Relaxed crystal structures

LaTaN3 (C2/m), relaxed in r2SCAN:
{"group": "C2/m", "cell": {"a": 11.865, "b": 4.003, "c": 6.441, "beta": 104.26}, "sites": [["La", "4i", 0.1186, 0, 0.3364], ["Ta", "4i", 0.3492, 0, 0.1174], ["N", "4i", 0.1697, 0, 0.9747], ["N", "4i", 0.3389, 0, 0.4052], ["N", "4i", 0.4762, 0, 0.8814]]}

LaVN3 (C2/m), relaxed in r2SCAN:
{"group": "C2/m", "cell": {"a": 11.003, "b": 4.025, "c": 6.381, "beta": 108.86}, "sites": [["La", "4i", 0.099, 0, 0.3196], ["V", "4i", 0.3373, 0, 0.1223], ["N", "4i", 0.1607, 0, 0.9514], ["N", "4i", 0.3375, 0, 0.3892], ["N", "4i", 0.4842, 0, 0.8874]]}

BaWN3 (C2/m), relaxed in r2SCAN:
{"group": "C2/m", "cell": {"a": 13.848, "b": 3.894, "c": 6.499, "beta": 105.52}, "sites": [["Ba", "4i", 0.1025, 0, 0.312], ["W", "4i", 0.3396, 0, 0.1194], ["N", "4i", 0.1903, 0, 0.9794], ["N", "4i", 0.3573, 0, 0.4014], ["N", "4i", 0.5344, 0, 0.9464]]}

C4N6 (Cmce), relaxed in r2SCAN:
{"group": "Cmce", "cell": {"a": 6.857, "b": 9.115, "c": 9.413}, "sites": [["C", "8f", 0, 0.113, 0.0753], ["C", "8f", 0, 0.2394, 0.1653], ["N", "8f", 0, 0.1619, 0.7416], ["N", "16g", 0.1751, 0.0591, 0.0392]]}
